Relaxed surfaces of ScTe3 (P21/m)

Miller indices refer to the conventional cell with roughly a = 5.9 Å, b = 3.8 Å, c = 11.3 Å, beta = 97.2°. A slab's termination, or an adsorbate's site, needn't be the most stable one. Unless it was free, the lattice is the bulk crystal's, which may come from another functional.

A (001) slab (2 Sc and 6 Te atoms), relaxed in RPBE:
8
Lattice="3.7558 0 0 0 5.9857 0 0 0 22.3512" pbc="T T F"
Te 2.817 3.401 7.282
Te 2.817 0.686 7.745
Sc 0.939 2.223 9.478
Te 0.939 5.153 10.607
Te 2.817 2.233 11.745
Sc 2.817 5.164 12.873
Te 0.939 0.715 14.606
Te 0.939 3.986 15.069

A (001) slab with C added as an adsorbate (1 C, 4 Sc and 12 Te atoms), relaxed in RPBE with the first 8 atoms held:
17
Lattice="3.7558 5.9857 0 -3.7558 5.9857 0 0 0 22.3512" pbc="T T F"
Te -0.939 3.401 6.032
Te -0.939 9.387 6.032
Te -0.939 6.672 6.495
Te 2.817 6.672 6.495
Sc 0.939 2.223 8.228
Sc 0.939 8.209 8.228
Te -2.817 5.153 9.357
Te 0.939 5.153 9.357
Te -0.919 2.164 10.614
Te -0.883 8.146 10.556
Sc -1.01 5.24 11.521
Sc 2.834 5.111 11.55
Te 0.811 3.794 13.404
C 3.399 5.836 13.582
Te 0.923 9.925 13.613
Te -2.187 6.714 14.083
Te 1.814 5.846 15.052

A (001) slab with C added as an adsorbate (1 C, 4 Sc and 12 Te atoms), relaxed in RPBE with the first 8 atoms held:
17
Lattice="3.7558 5.9857 0 -3.7558 5.9857 0 0 0 22.3512" pbc="T T F"
Te -0.939 3.401 6.032
Te -0.939 9.387 6.032
Te -0.939 6.672 6.495
Te 2.817 6.672 6.495
Sc 0.939 2.223 8.228
Sc 0.939 8.209 8.228
Te -2.817 5.153 9.357
Te 0.939 5.153 9.357
Te -0.939 2.088 10.47
Te -0.939 8.533 10.614
Sc -0.939 4.817 11.601
Sc 2.817 5.371 11.755
C -0.939 6.977 12.171
Te -2.678 7.092 13.491
Te 0.8 7.092 13.491
Te 0.952 4.11 13.776
Te 0.926 10.095 13.776

A (001) slab (4 Sc and 12 Te atoms), relaxed in RPBE with the first 8 atoms held:
16
Lattice="3.7558 5.9857 0 -3.7558 5.9857 0 0 0 22.3512" pbc="T T F"
Te -0.939 3.401 6.032
Te -0.939 9.387 6.032
Te -0.939 6.672 6.495
Te 2.817 6.672 6.495
Sc 0.939 2.223 8.228
Sc 0.939 8.209 8.228
Te -2.817 5.153 9.357
Te 0.939 5.153 9.357
Te -0.938 2.214 10.51
Te -0.939 8.201 10.51
Sc -0.938 5.153 11.623
Sc 2.819 5.154 11.622
Te -2.816 6.684 13.38
Te 0.942 6.687 13.373
Te 0.94 3.973 13.827
Te 0.941 9.958 13.833

A (001) slab with H added as an adsorbate (1 H, 4 Sc and 12 Te atoms), relaxed in RPBE with the first 8 atoms held:
17
Lattice="3.7558 5.9857 0 -3.7558 5.9857 0 0 0 22.3512" pbc="T T F"
Te -0.939 3.401 6.032
Te -0.939 9.387 6.032
Te -0.939 6.672 6.495
Te 2.817 6.672 6.495
Sc 0.939 2.223 8.228
Sc 0.939 8.209 8.228
Te -2.817 5.153 9.357
Te 0.939 5.153 9.357
Te -0.94 2.213 10.507
Te -0.944 8.215 10.509
Sc -0.943 5.167 11.601
Sc 2.833 5.169 11.607
Te -2.814 6.629 13.375
Te 0.934 6.609 13.363
H -1.197 9.776 13.607
Te 1.005 9.83 13.791
Te 0.748 3.828 13.957

A (001) slab with H added as an adsorbate (1 H, 4 Sc and 12 Te atoms), relaxed in RPBE with the first 8 atoms held:
17
Lattice="3.7558 5.9857 0 -3.7558 5.9857 0 0 0 22.3512" pbc="T T F"
Te -0.939 3.401 6.032
Te -0.939 9.387 6.032
Te -0.939 6.672 6.495
Te 2.817 6.672 6.495
Sc 0.939 2.223 8.228
Sc 0.939 8.209 8.228
Te -2.817 5.153 9.357
Te 0.939 5.153 9.357
Te -0.93 2.194 10.486
Te -0.948 8.179 10.49
Sc -0.886 5.153 11.631
Sc 2.764 5.154 11.631
Te -2.818 6.886 13.398
Te 0.943 6.772 13.474
Te 0.94 9.804 13.509
Te 0.94 3.902 13.73
H -2.826 6.583 15.058

A (001) slab (2 Sc and 6 Te atoms), relaxed in r2SCAN+rVV10:
8
Lattice="3.7558 0 0 0 5.9857 0 0 0 22.3101" pbc="T T F"
Te 2.817 3.417 7.4
Te 2.817 0.726 7.78
Sc 0.939 2.223 9.518
Te 0.939 5.147 10.574
Te 2.817 2.24 11.736
Sc 2.817 5.164 12.792
Te 0.939 0.675 14.53
Te 0.939 3.97 14.91

A (214) slab (14 Sc and 42 Te atoms), relaxed in r2SCAN+rVV10 with the first 18 atoms held:
56
Lattice="9.6048 0 0 1.2711 14.9187 0 0 0 27.1393" pbc="T T F"
Sc 8.167 11.504 11.785
Sc 8.583 6.696 12.016
Te 7.882 3.724 12.085
Te 3.26 3.78 12.458
Te 3.746 7.471 12.716
Te 10.067 9.089 12.754
Te 10.554 12.78 13.012
Te 5.932 12.836 13.385
Sc 5.23 9.863 13.454
Sc 5.646 5.056 13.685
Te 4.944 2.083 13.754
Te 0.322 2.139 14.127
Te 0.809 5.83 14.385
Te 7.13 7.448 14.423
Te 7.616 11.139 14.682
Sc 2.293 8.222 15.124
Te 2.994 11.195 15.054
Sc 2.708 3.415 15.354
Te 2.49 8.947 7.586
Te 3.495 1.496 7.94
Te 3.75 12.564 7.917
Te 7.038 11.904 8.407
Te 4.247 7.152 8.677
Sc 4.828 10.037 8.998
Te 9.091 7.071 9.127
Te 9.612 11.011 9.269
Sc 5.532 14.11 9.485
Te 1.137 1.076 9.69
Te 5.566 1.71 9.67
Te 1.102 5.267 10.348
Sc 1.915 13.01 10.254
Sc 2 8.157 10.391
Te 6.219 5.422 10.782
Te 6.726 9.096 11.083
Te 3.304 10.666 11.255
Te 9.055 14.425 11.34
Te 3.813 14.788 11.698
Te 7.063 0.131 15.442
Te 1.82 0.494 15.799
Te 7.572 4.252 15.884
Te 4.15 5.823 16.056
Te 4.657 9.497 16.358
Sc 8.876 6.761 16.748
Te 9.774 9.652 16.791
Sc 8.961 1.909 16.885
Te 9.738 13.843 17.45
Te 5.31 13.209 17.469
Sc 5.344 0.809 17.655
Te 1.264 3.907 17.871
Te 1.785 7.847 18.012
Sc 6.048 4.881 18.141
Te 6.629 7.767 18.462
Te 3.837 3.014 18.732
Te 7.126 2.354 19.223
Te 7.381 13.423 19.199
Te 8.386 5.972 19.554

A (10-2) slab (6 Sc and 18 Te atoms), relaxed in r2SCAN+rVV10:
24
Lattice="3.7558 0 0 0 14.9977 0 0 0 32.5066" pbc="T T F"
Te 0.939 3.25 7.61
Te 0.939 0.978 9.054
Sc 2.817 3.093 10.052
Te 0.939 4.976 11.218
Te 0.939 13.538 11.617
Te 2.817 1.691 12.638
Te 0.939 11.557 13.467
Sc 0.939 3.606 13.777
Sc 2.817 13.926 13.88
Te 2.817 5.782 14.572
Te 0.939 0.295 15.686
Te 2.817 3.611 16.173
Te 0.939 9.509 16.333
Te 2.817 12.826 16.821
Te 0.939 7.339 17.934
Sc 0.939 14.192 18.627
Sc 2.817 9.514 18.73
Te 2.817 1.564 19.04
Te 0.939 11.429 19.868
Te 2.817 14.581 20.89
Te 2.817 8.145 21.288
Sc 0.939 10.028 22.455
Te 2.817 12.143 23.453
Te 2.817 9.87 24.897

A (10-1) slab (6 Sc and 18 Te atoms), relaxed in r2SCAN+rVV10:
24
Lattice="3.7558 0 0 0 11.5852 0 0 0 33.8643" pbc="T T F"
Te 0.939 2.594 7.357
Te 0.939 1.082 9.587
Sc 2.817 3.43 9.651
Te 0.939 5.623 9.983
Te 2.817 3.187 12.58
Te 2.817 7.7 12.742
Sc 0.939 5.391 12.885
Te 0.939 11.503 12.896
Sc 2.817 1.163 14.819
Te 2.817 6.352 15.081
Te 0.939 10.409 15.374
Te 0.939 3.142 15.922
Te 2.817 1.336 17.942
Te 2.817 5.655 18.491
Te 0.939 9.712 18.784
Sc 0.939 3.316 19.046
Te 2.817 4.562 20.969
Sc 2.817 10.673 20.979
Te 0.939 8.364 21.122
Te 0.939 1.292 21.284
Te 2.817 10.441 23.882
Sc 0.939 1.049 24.214
Te 2.817 3.396 24.277
Te 2.817 1.885 26.507

A (10-1) slab (8 Sc and 24 Te atoms), relaxed in r2SCAN+rVV10:
32
Lattice="3.7558 0 0 0 11.5852 0 0 0 39.3613" pbc="T T F"
Te 0.939 2.728 7.387
Te 0.939 1.142 9.573
Sc 2.817 3.492 9.691
Te 0.939 5.65 10.195
Te 2.817 3.265 12.625
Te 2.817 7.705 12.738
Te 0.939 0.06 12.898
Sc 0.939 5.409 13.2
Sc 2.817 1.233 14.921
Te 2.817 6.653 15.22
Te 0.939 10.473 15.33
Te 0.939 3.279 15.809
Te 2.817 1.089 18.053
Te 2.817 5.441 18.413
Te 0.939 9.306 18.454
Sc 0.939 3.132 18.932
Sc 2.817 10.563 20.429
Te 2.817 4.39 20.907
Te 0.939 8.254 20.948
Te 0.939 1.021 21.308
Te 2.817 10.416 23.553
Te 2.817 3.222 24.031
Te 0.939 7.042 24.142
Sc 0.939 0.877 24.44
Sc 2.817 8.286 26.161
Te 2.817 2.05 26.464
Te 0.939 5.99 26.623
Te 0.939 10.43 26.736
Te 2.817 8.045 29.166
Sc 0.939 10.203 29.67
Te 2.817 0.968 29.789
Te 2.817 10.967 31.974

A (11-3) slab (20 Sc and 60 Te atoms), relaxed in r2SCAN+rVV10 with the first 28 atoms held:
80
Lattice="14.1329 0 0 -0.1087 13.8068 0 0 0 27.1577" pbc="T T F"
Sc 6.77 10.185 11.653
Sc 13.836 10.185 11.653
Te 0.68 7.449 11.834
Te 7.746 7.449 11.834
Te -0.048 13.061 12.353
Te 7.019 13.061 12.353
Te 3.013 4.801 13.046
Te 10.08 4.801 13.046
Te 2.841 0.598 13.505
Te 9.908 0.598 13.505
Te 2.285 10.413 13.566
Te 9.352 10.413 13.566
Sc 3.262 7.677 13.747
Sc 10.329 7.677 13.747
Sc 4.774 12.212 14.104
Sc 11.84 12.212 14.104
Te 5.303 5.484 14.346
Te 12.37 5.484 14.346
Te 5.75 9.476 14.285
Te 12.817 9.476 14.285
Te 5.131 1.282 14.805
Te 12.198 1.282 14.805
Te 1.017 6.828 15.498
Te 8.083 6.828 15.498
Te 0.289 12.441 16.017
Te 7.356 12.441 16.017
Sc 1.266 9.705 16.199
Sc 8.332 9.705 16.199
Te 10.509 7.557 7.136
Te 6.407 2.047 8.041
Te 3.145 5.912 8.097
Te 0.244 5.993 8.106
Te 13.866 2.157 8.37
Te 6.444 6.153 8.523
Te 13.68 9.935 8.661
Te 6.61 10.089 8.692
Te 10.738 5.341 8.781
Te 8.826 1.287 8.948
Sc 8.139 4.056 9.187
Te 2.081 1.212 9.336
Sc 8.781 8.092 9.277
Sc 1.817 8.138 9.415
Sc 1.639 4.01 9.649
Te 8.972 10.942 9.74
Te 1.873 10.989 9.66
Te 4.927 2.737 10.511
Te 12.176 2.605 10.675
Te 11.323 8.326 11.089
Te 4.266 8.367 11.076
Te 11.778 12.327 11.08
Te 4.657 12.449 11.129
Sc 5.454 5.746 11.279
Sc 12.464 5.7 11.294
Te 7.25 3.44 11.891
Te 0.232 3.471 12.145
Te 7.867 2.643 15.753
Te 1.204 2.709 15.919
Sc 9.695 0.423 16.47
Sc 2.852 0.347 16.689
Te 3.336 7.508 16.747
Te 10.41 7.446 16.762
Te 3.757 11.476 16.783
Te 10.822 11.467 16.777
Sc 13.697 1.09 17.601
Te 10.155 3.167 17.573
Te 3.308 3.183 17.683
Sc 6.421 2.02 18.132
Te 6.147 8.804 18.166
Te 13.23 8.82 18.248
Sc 6.203 11.657 18.409
Te 6.026 4.791 18.469
Sc 13.433 11.65 18.509
Te 11.29 13.647 18.879
Te 1.473 9.831 19.158
Te 8.472 9.815 19.159
Te 1.309 13.759 19.336
Te 12.333 2.638 19.575
Te 4.987 0.081 19.747
Te 8.23 3.775 19.69
Te 7.702 13.766 19.753

A (102) slab (6 Sc and 18 Te atoms), relaxed in r2SCAN+rVV10:
24
Lattice="3.7558 0 0 0 17.0885 0 0 0 27.6312" pbc="T T F"
Te 2.817 6.224 7.341
Te 0.939 2.91 8.47
Te 2.817 7.978 9.395
Sc 0.939 5.6 9.582
Sc 2.817 1.96 10.47
Te 0.939 16.577 10.702
Te 2.817 11.042 11.002
Te 2.817 4.675 11.603
Te 0.939 1.322 12.675
Te 0.939 7.84 12.664
Te 2.817 13.099 12.771
Sc 0.939 10.892 13.408
Sc 2.817 6.197 14.223
Te 0.939 3.99 14.86
Te 2.817 9.248 14.967
Te 2.817 15.766 14.956
Te 0.939 12.414 16.028
Te 0.939 6.047 16.629
Te 2.817 0.511 16.93
Sc 0.939 15.128 17.161
Sc 2.817 11.489 18.049
Te 0.939 9.11 18.236
Te 2.817 14.179 19.161
Te 0.939 10.864 20.29

A (101) slab (6 Sc and 18 Te atoms), relaxed in r2SCAN+rVV10:
24
Lattice="3.7558 0 0 0 12.9522 0 0 0 28.551" pbc="T T F"
Te 2.817 7.867 7.367
Te 0.939 4.364 7.507
Te 0.939 0.424 8.66
Sc 2.817 2.868 9.139
Sc 0.939 6.629 9.344
Te 2.817 8.968 9.83
Te 2.817 5.148 11.004
Te 0.939 1.632 11.067
Te 2.817 11.302 12.351
Te 0.939 7.865 12.954
Te 0.939 3.543 13.96
Sc 2.817 5.844 13.951
Sc 0.939 10.522 14.6
Te 2.817 12.823 14.591
Te 2.817 8.501 15.597
Te 0.939 5.064 16.2
Te 2.817 1.782 17.484
Te 0.939 11.218 17.547
Te 0.939 7.398 18.721
Sc 2.817 9.736 19.207
Sc 0.939 0.546 19.412
Te 2.817 2.99 19.891
Te 2.817 12.001 21.044
Te 0.939 8.499 21.184

A (103) slab (8 Sc and 24 Te atoms), relaxed in r2SCAN+rVV10 with the first 12 atoms held:
32
Lattice="3.7558 0 0 0 22.0892 0 0 0 29.4766" pbc="T T F"
Sc 0.939 10.533 12.593
Te 2.817 15.341 13.216
Te 0.939 1.502 13.377
Sc 2.817 6.31 14
Te 2.817 17.856 14.254
Te 2.817 9.484 14.554
Te 0.939 12.605 14.922
Te 0.939 4.234 15.223
Sc 0.939 15.779 15.476
Te 2.817 20.587 16.099
Te 0.939 6.748 16.261
Sc 2.817 11.556 16.883
Te 2.817 4.791 7.288
Te 2.817 7.234 8.432
Te 0.939 2.108 9.031
Sc 0.939 5.114 9.579
Te 2.817 10.068 10.338
Sc 2.817 1.451 11.118
Te 2.817 12.594 11.327
Te 2.817 4.363 11.676
Te 0.939 7.388 12.049
Te 0.939 21.243 12.018
Te 2.817 14.701 17.428
Te 2.817 0.846 17.458
Te 0.939 17.726 17.8
Te 0.939 9.495 18.15
Sc 0.939 20.638 18.359
Te 0.939 12.022 19.139
Sc 2.817 16.975 19.897
Te 2.817 19.981 20.445
Te 0.939 14.855 21.045
Te 0.939 17.298 22.189

A (001) slab with O added as an adsorbate (1 O, 4 Sc and 12 Te atoms), relaxed in RPBE with the first 8 atoms held:
17
Lattice="3.7558 5.9857 0 -3.7558 5.9857 0 0 0 22.3512" pbc="T T F"
Te -0.939 3.401 6.032
Te -0.939 9.387 6.032
Te -0.939 6.672 6.495
Te 2.817 6.672 6.495
Sc 0.939 2.223 8.228
Sc 0.939 8.209 8.228
Te -2.817 5.153 9.357
Te 0.939 5.153 9.357
Te -0.901 2.193 10.492
Te -0.977 8.178 10.492
Sc -1.068 5.115 11.703
Sc 2.946 5.115 11.703
O 0.939 10.073 12.451
Te 0.939 6.816 13.258
Te -2.817 6.928 13.701
Te 0.939 4.169 14.008
Te 0.939 10.268 14.459

A (001) slab with CO added as an adsorbate (1 C, 1 O, 4 Sc and 12 Te atoms), relaxed in RPBE with the first 8 atoms held:
18
Lattice="3.7558 5.9857 0 -3.7558 5.9857 0 0 0 22.3512" pbc="T T F"
Te -0.939 3.401 6.032
Te -0.939 9.387 6.032
Te -0.939 6.672 6.495
Te 2.817 6.672 6.495
Sc 0.939 2.223 8.228
Sc 0.939 8.209 8.228
Te -2.817 5.153 9.357
Te 0.939 5.153 9.357
Te -0.939 2.215 10.509
Te -0.939 8.2 10.51
Sc -0.939 5.155 11.622
Sc 2.817 5.154 11.621
Te -2.817 6.683 13.378
Te 0.939 6.683 13.378
Te 0.939 3.97 13.827
Te 0.939 9.956 13.827
O -0.939 7.641 17.806
C -0.939 6.658 18.381
